Relaxed surfaces of ReW5Si12 (Cmme)

Miller indices refer to the conventional cell with roughly a = 13.6 Å, b = 7.8 Å, c = 9.1 Å. A slab's termination, or an adsorbate's site, needn't be the most stable one. Unless it was free, the lattice is the bulk crystal's, which may come from another functional.

A (100) slab (4 Re, 48 Si and 20 W atoms), relaxed in r2SCAN with the first 24 atoms held:
72
Lattice="7.7853 0 0 0 9.0695 0 0 0 26.0942" pbc="T T F"
W 1.946 1.123 11.922
Si 4.55 1.134 11.902
Si 7.128 1.134 11.902
Si 0.657 3.402 11.905
Si 3.236 3.402 11.905
W 5.839 3.391 11.908
W 1.946 5.678 11.908
Si 4.55 5.668 11.905
Si 7.128 5.668 11.905
Si 0.657 7.936 11.902
Si 3.235 7.936 11.902
W 5.839 7.947 11.922
Si 0.659 1.139 14.172
Si 3.233 1.139 14.172
Re 5.839 1.124 14.172
W 1.946 3.394 14.172
Si 4.554 3.405 14.172
Si 7.124 3.405 14.172
Si 0.661 5.664 14.172
Si 3.231 5.664 14.172
W 5.839 5.676 14.172
Re 1.946 7.946 14.172
Si 4.552 7.931 14.172
Si 7.126 7.931 14.172
Si 4.578 1.104 7.311
Si 7.1 1.104 7.311
Si 0.703 3.363 7.315
Si 3.19 3.363 7.315
Si 4.596 5.706 7.315
Si 7.082 5.706 7.315
Si 0.685 7.966 7.311
Si 3.207 7.966 7.311
W 5.839 3.387 7.457
W 1.946 5.682 7.457
Re 1.946 1.123 7.572
Re 5.839 7.946 7.572
Si 0.654 1.136 9.623
Si 3.238 1.136 9.623
Si 4.551 3.403 9.594
Si 7.126 3.403 9.594
Si 0.659 5.666 9.594
Si 3.234 5.666 9.594
Si 4.547 7.933 9.623
Si 7.131 7.933 9.623
W 5.839 1.143 9.667
W 1.946 3.411 9.67
W 5.839 5.658 9.67
W 1.946 7.926 9.667
W 1.946 1.124 16.387
W 5.839 3.39 16.396
W 1.946 5.679 16.396
W 5.839 7.946 16.387
Si 4.545 1.134 16.473
Si 7.133 1.134 16.473
Si 0.66 3.402 16.47
Si 3.233 3.402 16.47
Si 4.552 5.668 16.47
Si 7.126 5.668 16.47
Si 0.652 7.935 16.473
Si 3.24 7.935 16.473
W 5.839 1.132 18.585
W 1.946 3.4 18.596
W 5.839 5.669 18.596
W 1.946 7.938 18.585
Si 0.696 1.134 18.755
Si 3.197 1.134 18.755
Si 4.589 3.401 18.755
Si 7.089 3.401 18.755
Si 0.696 5.669 18.755
Si 3.197 5.669 18.755
Si 4.589 7.936 18.755
Si 7.089 7.936 18.755

A (100) slab with H added as an adsorbate (1 H, 4 Re, 48 Si and 20 W atoms), relaxed in r2SCAN with the first 48 atoms held:
73
Lattice="7.7853 0 0 0 9.0695 0 0 0 26.0942" pbc="T T F"
Si 0.696 1.134 6.09
Si 3.197 1.134 6.09
Si 4.589 3.401 6.089
Si 7.089 3.401 6.089
Si 0.696 5.669 6.089
Si 3.197 5.669 6.089
Si 4.589 7.936 6.09
Si 7.089 7.936 6.09
W 1.946 3.4 6.249
W 5.839 5.669 6.249
W 5.839 1.132 6.259
W 1.946 7.938 6.259
Si 4.545 1.134 8.372
Si 7.133 1.134 8.372
Si 0.66 3.402 8.374
Si 3.233 3.402 8.374
W 5.839 3.39 8.448
W 1.946 5.679 8.448
Si 4.552 5.668 8.374
Si 7.126 5.668 8.374
Si 0.652 7.935 8.372
Si 3.24 7.935 8.372
W 1.946 1.124 8.457
W 5.839 7.946 8.457
Si 0.659 1.139 10.672
Si 3.233 1.139 10.672
Re 5.839 1.124 10.672
W 1.946 3.394 10.672
Si 4.554 3.405 10.672
Si 7.124 3.405 10.672
Si 0.661 5.664 10.672
Si 3.231 5.664 10.672
W 5.839 5.676 10.672
Re 1.946 7.946 10.672
Si 4.552 7.931 10.672
Si 7.126 7.931 10.672
W 1.946 1.123 12.922
Si 4.55 1.134 12.943
Si 7.128 1.134 12.943
Si 0.657 3.402 12.939
Si 3.236 3.402 12.939
W 5.839 3.391 12.936
W 1.946 5.678 12.936
Si 4.55 5.668 12.939
Si 7.128 5.668 12.939
Si 0.657 7.936 12.943
Si 3.235 7.936 12.943
W 5.839 7.947 12.922
Si 0.634 1.136 15.218
Si 3.252 1.135 15.22
W 5.836 1.144 15.173
W 1.943 3.391 15.191
Si 0.654 5.665 15.241
Si 3.231 5.665 15.243
W 5.836 5.66 15.165
W 1.943 7.945 15.193
Si 4.545 7.932 15.224
Si 7.126 7.932 15.225
Si 4.549 3.405 15.251
Si 7.122 3.405 15.253
Re 1.94 1.121 17.321
Re 5.833 7.941 17.278
W 5.832 3.397 17.393
W 1.94 5.677 17.376
Si 4.577 1.109 17.524
Si 7.088 1.109 17.523
Si 0.697 3.384 17.534
Si 3.184 3.383 17.533
Si 4.59 5.704 17.519
Si 7.077 5.704 17.518
Si 0.679 7.949 17.531
Si 3.202 7.949 17.53
H 1.94 1.177 19.011

A (100) slab with H added as an adsorbate (1 H, 4 Re, 48 Si and 20 W atoms), relaxed in r2SCAN with the first 48 atoms held:
73
Lattice="7.7853 0 0 0 9.0695 0 0 0 26.0942" pbc="T T F"
Si 4.578 1.104 6.061
Si 7.1 1.104 6.061
Si 0.703 3.363 6.065
Si 3.19 3.363 6.065
Si 4.596 5.706 6.065
Si 7.082 5.706 6.065
Si 0.685 7.966 6.061
Si 3.207 7.966 6.061
W 5.839 3.387 6.207
W 1.946 5.682 6.207
Re 1.946 1.123 6.322
Re 5.839 7.946 6.322
Si 4.551 3.403 8.344
Si 7.126 3.403 8.344
Si 0.659 5.666 8.344
Si 3.234 5.666 8.344
Si 0.654 1.136 8.373
Si 3.238 1.136 8.373
W 5.839 1.143 8.417
W 1.946 3.411 8.42
W 5.839 5.658 8.42
W 1.946 7.926 8.417
Si 4.547 7.933 8.373
Si 7.131 7.933 8.373
W 1.946 1.123 10.672
Si 4.55 1.134 10.652
Si 7.128 1.134 10.652
Si 0.657 3.402 10.655
Si 3.236 3.402 10.655
W 5.839 3.391 10.658
W 1.946 5.678 10.658
Si 4.55 5.668 10.655
Si 7.128 5.668 10.655
Si 0.657 7.936 10.652
Si 3.235 7.936 10.652
W 5.839 7.947 10.672
Si 0.659 1.139 12.922
Si 3.233 1.139 12.922
Re 5.839 1.124 12.922
W 1.946 3.394 12.922
Si 4.554 3.405 12.922
Si 7.124 3.405 12.922
Si 0.661 5.664 12.922
Si 3.231 5.664 12.922
W 5.839 5.676 12.922
Re 1.946 7.946 12.922
Si 4.552 7.931 12.922
Si 7.126 7.931 12.922
W 1.946 1.115 15.149
W 5.839 3.389 15.141
W 5.839 7.946 15.135
Si 4.546 1.134 15.224
Si 7.132 1.134 15.224
Si 0.658 3.402 15.209
Si 3.235 3.402 15.209
W 1.946 5.687 15.158
Si 4.553 5.667 15.221
Si 7.124 5.667 15.221
Si 0.645 7.935 15.232
Si 3.248 7.935 15.231
W 5.839 1.13 17.341
W 1.947 3.4 17.331
W 5.839 5.668 17.35
W 1.946 7.937 17.406
Si 0.69 1.143 17.502
Si 3.203 1.143 17.502
Si 4.576 3.4 17.491
Si 7.102 3.4 17.49
Si 0.689 5.658 17.502
Si 3.203 5.658 17.503
Si 4.583 7.934 17.496
Si 7.095 7.934 17.497
H 1.944 7.929 19.153

A (100) slab with H added as an adsorbate (1 H, 4 Re, 48 Si and 20 W atoms), relaxed in r2SCAN with the first 48 atoms held:
73
Lattice="7.7853 0 0 0 9.0695 0 0 0 26.0942" pbc="T T F"
Si 0.696 1.134 6.09
Si 3.197 1.134 6.09
Si 4.589 3.401 6.089
Si 7.089 3.401 6.089
Si 0.696 5.669 6.089
Si 3.197 5.669 6.089
Si 4.589 7.936 6.09
Si 7.089 7.936 6.09
W 1.946 3.4 6.249
W 5.839 5.669 6.249
W 5.839 1.132 6.259
W 1.946 7.938 6.259
Si 4.545 1.134 8.372
Si 7.133 1.134 8.372
Si 0.66 3.402 8.374
Si 3.233 3.402 8.374
W 5.839 3.39 8.448
W 1.946 5.679 8.448
Si 4.552 5.668 8.374
Si 7.126 5.668 8.374
Si 0.652 7.935 8.372
Si 3.24 7.935 8.372
W 1.946 1.124 8.457
W 5.839 7.946 8.457
Si 0.659 1.139 10.672
Si 3.233 1.139 10.672
Re 5.839 1.124 10.672
W 1.946 3.394 10.672
Si 4.554 3.405 10.672
Si 7.124 3.405 10.672
Si 0.661 5.664 10.672
Si 3.231 5.664 10.672
W 5.839 5.676 10.672
Re 1.946 7.946 10.672
Si 4.552 7.931 10.672
Si 7.126 7.931 10.672
W 1.946 1.123 12.922
Si 4.55 1.134 12.943
Si 7.128 1.134 12.943
Si 0.657 3.402 12.939
Si 3.236 3.402 12.939
W 5.839 3.391 12.936
W 1.946 5.678 12.936
Si 4.55 5.668 12.939
Si 7.128 5.668 12.939
Si 0.657 7.936 12.943
Si 3.235 7.936 12.943
W 5.839 7.947 12.922
Si 0.657 1.134 15.225
Si 3.24 1.134 15.223
W 5.84 1.15 15.187
W 1.947 3.409 15.168
W 5.84 5.653 15.186
W 1.947 7.924 15.171
Si 4.547 7.934 15.219
Si 7.134 7.934 15.216
Si 4.542 3.404 15.255
Si 7.139 3.404 15.254
Si 0.66 5.665 15.254
Si 3.236 5.665 15.252
Re 1.951 1.118 17.277
Re 5.844 7.949 17.264
W 5.843 3.392 17.444
W 1.951 5.672 17.393
Si 4.592 1.098 17.541
Si 7.097 1.098 17.54
Si 0.708 3.351 17.516
Si 3.191 3.351 17.516
Si 4.611 5.725 17.544
Si 7.074 5.725 17.544
Si 0.687 7.962 17.529
Si 3.215 7.962 17.528
H 5.84 3.44 19.186

A (100) slab with Cl added as an adsorbate (1 Cl, 4 Re, 48 Si and 20 W atoms), relaxed in r2SCAN with the first 48 atoms held:
73
Lattice="7.7853 0 0 0 9.0695 0 0 0 26.0942" pbc="T T F"
Si 4.578 1.104 6.061
Si 7.1 1.104 6.061
Si 0.703 3.363 6.065
Si 3.19 3.363 6.065
Si 4.596 5.706 6.065
Si 7.082 5.706 6.065
Si 0.685 7.966 6.061
Si 3.207 7.966 6.061
W 5.839 3.387 6.207
W 1.946 5.682 6.207
Re 1.946 1.123 6.322
Re 5.839 7.946 6.322
Si 4.551 3.403 8.344
Si 7.126 3.403 8.344
Si 0.659 5.666 8.344
Si 3.234 5.666 8.344
Si 0.654 1.136 8.373
Si 3.238 1.136 8.373
W 5.839 1.143 8.417
W 1.946 3.411 8.42
W 5.839 5.658 8.42
W 1.946 7.926 8.417
Si 4.547 7.933 8.373
Si 7.131 7.933 8.373
W 1.946 1.123 10.672
Si 4.55 1.134 10.652
Si 7.128 1.134 10.652
Si 0.657 3.402 10.655
Si 3.236 3.402 10.655
W 5.839 3.391 10.658
W 1.946 5.678 10.658
Si 4.55 5.668 10.655
Si 7.128 5.668 10.655
Si 0.657 7.936 10.652
Si 3.235 7.936 10.652
W 5.839 7.947 10.672
Si 0.659 1.139 12.922
Si 3.233 1.139 12.922
Re 5.839 1.124 12.922
W 1.946 3.394 12.922
Si 4.554 3.405 12.922
Si 7.124 3.405 12.922
Si 0.661 5.664 12.922
Si 3.231 5.664 12.922
W 5.839 5.676 12.922
Re 1.946 7.946 12.922
Si 4.552 7.931 12.922
Si 7.126 7.931 12.922
W 5.84 3.389 15.14
W 5.84 7.947 15.148
W 1.947 1.098 15.154
Si 4.551 1.135 15.214
Si 7.129 1.135 15.214
Si 0.662 3.402 15.201
Si 3.232 3.402 15.2
W 1.947 5.704 15.164
Si 4.557 5.665 15.21
Si 7.122 5.665 15.21
Si 0.659 7.935 15.252
Si 3.236 7.935 15.25
W 5.841 1.134 17.336
W 1.948 3.399 17.319
W 5.841 5.665 17.342
Si 0.679 1.185 17.476
Si 3.216 1.184 17.477
Si 4.577 3.399 17.504
Si 7.103 3.399 17.502
Si 0.679 5.615 17.478
Si 3.217 5.616 17.479
W 1.948 7.937 17.513
Si 4.608 7.934 17.482
Si 7.072 7.934 17.482
Cl 1.942 7.948 19.882

A (100) slab with Cl added as an adsorbate (1 Cl, 4 Re, 48 Si and 20 W atoms), relaxed in r2SCAN with the first 48 atoms held:
73
Lattice="7.7853 0 0 0 9.0695 0 0 0 26.0942" pbc="T T F"
Si 0.696 1.134 6.09
Si 3.197 1.134 6.09
Si 4.589 3.401 6.089
Si 7.089 3.401 6.089
Si 0.696 5.669 6.089
Si 3.197 5.669 6.089
Si 4.589 7.936 6.09
Si 7.089 7.936 6.09
W 1.946 3.4 6.249
W 5.839 5.669 6.249
W 5.839 1.132 6.259
W 1.946 7.938 6.259
Si 4.545 1.134 8.372
Si 7.133 1.134 8.372
Si 0.66 3.402 8.374
Si 3.233 3.402 8.374
W 5.839 3.39 8.448
W 1.946 5.679 8.448
Si 4.552 5.668 8.374
Si 7.126 5.668 8.374
Si 0.652 7.935 8.372
Si 3.24 7.935 8.372
W 1.946 1.124 8.457
W 5.839 7.946 8.457
Si 0.659 1.139 10.672
Si 3.233 1.139 10.672
Re 5.839 1.124 10.672
W 1.946 3.394 10.672
Si 4.554 3.405 10.672
Si 7.124 3.405 10.672
Si 0.661 5.664 10.672
Si 3.231 5.664 10.672
W 5.839 5.676 10.672
Re 1.946 7.946 10.672
Si 4.552 7.931 10.672
Si 7.126 7.931 10.672
W 1.946 1.123 12.922
Si 4.55 1.134 12.943
Si 7.128 1.134 12.943
Si 0.657 3.402 12.939
Si 3.236 3.402 12.939
W 5.839 3.391 12.936
W 1.946 5.678 12.936
Si 4.55 5.668 12.939
Si 7.128 5.668 12.939
Si 0.657 7.936 12.943
Si 3.235 7.936 12.943
W 5.839 7.947 12.922
Si 0.652 1.135 15.208
Si 3.239 1.135 15.208
W 5.838 1.147 15.172
W 1.945 3.426 15.19
Si 4.552 3.402 15.246
Si 7.124 3.402 15.247
W 5.838 5.659 15.181
W 1.946 7.905 15.193
Si 4.548 7.938 15.216
Si 7.128 7.938 15.216
Si 0.66 5.664 15.265
Si 3.231 5.664 15.265
Re 1.945 1.117 17.25
Re 5.838 7.955 17.271
W 5.837 3.407 17.392
Si 4.575 1.107 17.534
Si 7.098 1.107 17.534
Si 0.709 3.304 17.524
Si 3.182 3.305 17.524
W 1.945 5.682 17.54
Si 4.613 5.73 17.496
Si 7.062 5.73 17.496
Si 0.688 7.999 17.528
Si 3.203 7.997 17.527
Cl 1.943 5.629 19.917

A (100) slab (4 Re, 48 Si and 20 W atoms), relaxed in HSE06+D4 with the first 48 atoms held:
72
Lattice="7.7853 0 0 0 9.0695 0 0 0 26.0942" pbc="T T F"
Si 0.696 1.134 6.09
Si 3.197 1.134 6.09
Si 4.589 3.401 6.089
Si 7.089 3.401 6.089
Si 0.696 5.669 6.089
Si 3.197 5.669 6.089
Si 4.589 7.936 6.09
Si 7.089 7.936 6.09
W 1.946 3.4 6.249
W 5.839 5.669 6.249
W 5.839 1.132 6.259
W 1.946 7.938 6.259
Si 4.545 1.134 8.372
Si 7.133 1.134 8.372
Si 0.66 3.402 8.374
Si 3.233 3.402 8.374
W 5.839 3.39 8.448
W 1.946 5.679 8.448
Si 4.552 5.668 8.374
Si 7.126 5.668 8.374
Si 0.652 7.935 8.372
Si 3.24 7.935 8.372
W 1.946 1.124 8.457
W 5.839 7.946 8.457
Si 0.659 1.139 10.672
Si 3.233 1.139 10.672
Re 5.839 1.124 10.672
W 1.946 3.394 10.672
Si 4.554 3.405 10.672
Si 7.124 3.405 10.672
Si 0.661 5.664 10.672
Si 3.231 5.664 10.672
W 5.839 5.676 10.672
Re 1.946 7.946 10.672
Si 4.552 7.931 10.672
Si 7.126 7.931 10.672
W 1.946 1.123 12.922
Si 4.55 1.134 12.943
Si 7.128 1.134 12.943
Si 0.657 3.402 12.939
Si 3.236 3.402 12.939
W 5.839 3.391 12.936
W 1.946 5.678 12.936
Si 4.55 5.668 12.939
Si 7.128 5.668 12.939
Si 0.657 7.936 12.943
Si 3.235 7.936 12.943
W 5.839 7.947 12.922
W 5.839 1.148 15.148
W 1.946 3.416 15.147
W 5.839 5.654 15.147
W 1.946 7.922 15.148
Si 0.658 1.136 15.188
Si 3.235 1.136 15.188
Si 4.553 3.403 15.215
Si 7.125 3.403 15.215
Si 0.661 5.666 15.215
Si 3.232 5.666 15.215
Si 4.55 7.933 15.188
Si 7.127 7.933 15.188
Re 1.946 1.121 17.221
Re 5.839 7.948 17.221
W 5.839 3.384 17.341
W 1.946 5.686 17.341
Si 4.578 1.098 17.468
Si 7.1 1.098 17.468
Si 0.705 3.36 17.467
Si 3.188 3.36 17.467
Si 4.597 5.71 17.467
Si 7.081 5.71 17.467
Si 0.685 7.971 17.468
Si 3.207 7.971 17.468

A (100) slab with H added as an adsorbate (1 H, 4 Re, 48 Si and 20 W atoms), relaxed in HSE06+D4 with the first 48 atoms held:
73
Lattice="7.7853 0 0 0 9.0695 0 0 0 26.0942" pbc="T T F"
Si 0.696 1.134 6.09
Si 3.197 1.134 6.09
Si 4.589 3.401 6.089
Si 7.089 3.401 6.089
Si 0.696 5.669 6.089
Si 3.197 5.669 6.089
Si 4.589 7.936 6.09
Si 7.089 7.936 6.09
W 1.946 3.4 6.249
W 5.839 5.669 6.249
W 5.839 1.132 6.259
W 1.946 7.938 6.259
Si 4.545 1.134 8.372
Si 7.133 1.134 8.372
Si 0.66 3.402 8.374
Si 3.233 3.402 8.374
W 5.839 3.39 8.448
W 1.946 5.679 8.448
Si 4.552 5.668 8.374
Si 7.126 5.668 8.374
Si 0.652 7.935 8.372
Si 3.24 7.935 8.372
W 1.946 1.124 8.457
W 5.839 7.946 8.457
Si 0.659 1.139 10.672
Si 3.233 1.139 10.672
Re 5.839 1.124 10.672
W 1.946 3.394 10.672
Si 4.554 3.405 10.672
Si 7.124 3.405 10.672
Si 0.661 5.664 10.672
Si 3.231 5.664 10.672
W 5.839 5.676 10.672
Re 1.946 7.946 10.672
Si 4.552 7.931 10.672
Si 7.126 7.931 10.672
W 1.946 1.123 12.922
Si 4.55 1.134 12.943
Si 7.128 1.134 12.943
Si 0.657 3.402 12.939
Si 3.236 3.402 12.939
W 5.839 3.391 12.936
W 1.946 5.678 12.936
Si 4.55 5.668 12.939
Si 7.128 5.668 12.939
Si 0.657 7.936 12.943
Si 3.235 7.936 12.943
W 5.839 7.947 12.922
W 5.837 1.147 15.144
W 5.837 5.657 15.137
Si 0.635 1.136 15.184
Si 3.252 1.136 15.186
W 1.944 3.396 15.164
Si 4.552 3.405 15.218
Si 7.12 3.406 15.22
Si 0.657 5.666 15.207
Si 3.23 5.666 15.209
W 1.944 7.941 15.163
Si 4.55 7.932 15.192
Si 7.123 7.932 15.193
Re 5.834 7.943 17.229
Re 1.941 1.12 17.265
W 5.833 3.393 17.348
W 1.94 5.683 17.332
Si 4.577 1.104 17.467
Si 7.091 1.104 17.466
Si 0.698 3.382 17.475
Si 3.186 3.382 17.475
Si 4.591 5.706 17.461
Si 7.079 5.706 17.46
Si 0.678 7.956 17.47
Si 3.206 7.956 17.47
H 1.94 1.167 18.952

A (100) slab (4 Re, 48 Si and 20 W atoms), relaxed in HSE06+D4 with the first 48 atoms held:
72
Lattice="7.7853 0 0 0 9.0695 0 0 0 26.0942" pbc="T T F"
Si 4.578 1.104 6.061
Si 7.1 1.104 6.061
Si 0.703 3.363 6.065
Si 3.19 3.363 6.065
Si 4.596 5.706 6.065
Si 7.082 5.706 6.065
Si 0.685 7.966 6.061
Si 3.207 7.966 6.061
W 5.839 3.387 6.207
W 1.946 5.682 6.207
Re 1.946 1.123 6.322
Re 5.839 7.946 6.322
Si 4.551 3.403 8.344
Si 7.126 3.403 8.344
Si 0.659 5.666 8.344
Si 3.234 5.666 8.344
Si 0.654 1.136 8.373
Si 3.238 1.136 8.373
W 5.839 1.143 8.417
W 1.946 3.411 8.42
W 5.839 5.658 8.42
W 1.946 7.926 8.417
Si 4.547 7.933 8.373
Si 7.131 7.933 8.373
W 1.946 1.123 10.672
Si 4.55 1.134 10.652
Si 7.128 1.134 10.652
Si 0.657 3.402 10.655
Si 3.236 3.402 10.655
W 5.839 3.391 10.658
W 1.946 5.678 10.658
Si 4.55 5.668 10.655
Si 7.128 5.668 10.655
Si 0.657 7.936 10.652
Si 3.235 7.936 10.652
W 5.839 7.947 10.672
Si 0.659 1.139 12.922
Si 3.233 1.139 12.922
Re 5.839 1.124 12.922
W 1.946 3.394 12.922
Si 4.554 3.405 12.922
Si 7.124 3.405 12.922
Si 0.661 5.664 12.922
Si 3.231 5.664 12.922
W 5.839 5.676 12.922
Re 1.946 7.946 12.922
Si 4.552 7.931 12.922
Si 7.126 7.931 12.922
W 1.946 1.121 15.109
W 5.839 3.388 15.118
W 1.946 5.682 15.118
W 5.839 7.948 15.109
Si 4.546 1.134 15.185
Si 7.132 1.134 15.185
Si 0.661 3.403 15.182
Si 3.231 3.403 15.182
Si 4.554 5.667 15.182
Si 7.124 5.667 15.182
Si 0.653 7.935 15.185
Si 3.239 7.935 15.185
W 5.839 1.131 17.283
W 1.946 3.401 17.291
W 5.839 5.669 17.291
W 1.946 7.939 17.283
Si 0.7 1.134 17.44
Si 3.193 1.134 17.44
Si 4.592 3.401 17.441
Si 7.086 3.401 17.441
Si 0.7 5.669 17.441
Si 3.193 5.669 17.441
Si 4.593 7.935 17.44
Si 7.085 7.935 17.44

A (100) slab with Cl added as an adsorbate (1 Cl, 4 Re, 48 Si and 20 W atoms), relaxed in HSE06+D4 with the first 48 atoms held:
73
Lattice="7.7853 0 0 0 9.0695 0 0 0 26.0942" pbc="T T F"
Si 4.578 1.104 6.061
Si 7.1 1.104 6.061
Si 0.703 3.363 6.065
Si 3.19 3.363 6.065
Si 4.596 5.706 6.065
Si 7.082 5.706 6.065
Si 0.685 7.966 6.061
Si 3.207 7.966 6.061
W 5.839 3.387 6.207
W 1.946 5.682 6.207
Re 1.946 1.123 6.322
Re 5.839 7.946 6.322
Si 4.551 3.403 8.344
Si 7.126 3.403 8.344
Si 0.659 5.666 8.344
Si 3.234 5.666 8.344
Si 0.654 1.136 8.373
Si 3.238 1.136 8.373
W 5.839 1.143 8.417
W 1.946 3.411 8.42
W 5.839 5.658 8.42
W 1.946 7.926 8.417
Si 4.547 7.933 8.373
Si 7.131 7.933 8.373
W 1.946 1.123 10.672
Si 4.55 1.134 10.652
Si 7.128 1.134 10.652
Si 0.657 3.402 10.655
Si 3.236 3.402 10.655
W 5.839 3.391 10.658
W 1.946 5.678 10.658
Si 4.55 5.668 10.655
Si 7.128 5.668 10.655
Si 0.657 7.936 10.652
Si 3.235 7.936 10.652
W 5.839 7.947 10.672
Si 0.659 1.139 12.922
Si 3.233 1.139 12.922
Re 5.839 1.124 12.922
W 1.946 3.394 12.922
Si 4.554 3.405 12.922
Si 7.124 3.405 12.922
Si 0.661 5.664 12.922
Si 3.231 5.664 12.922
W 5.839 5.676 12.922
Re 1.946 7.946 12.922
Si 4.552 7.931 12.922
Si 7.126 7.931 12.922
W 1.946 1.102 15.122
W 5.838 3.388 15.114
W 1.946 5.701 15.132
W 5.838 7.949 15.116
Si 4.549 1.135 15.174
Si 7.127 1.134 15.175
Si 0.665 3.403 15.168
Si 3.226 3.403 15.168
Si 4.556 5.668 15.172
Si 7.12 5.668 15.173
Si 0.66 7.936 15.214
Si 3.232 7.936 15.214
W 5.837 1.136 17.276
W 1.945 3.401 17.273
W 5.837 5.666 17.284
Si 0.665 1.179 17.409
Si 3.225 1.179 17.408
Si 4.577 3.401 17.432
Si 7.099 3.401 17.432
Si 0.664 5.623 17.411
Si 3.226 5.623 17.411
W 1.944 7.94 17.425
Si 4.593 7.936 17.434
Si 7.082 7.936 17.433
Cl 1.945 7.934 19.792
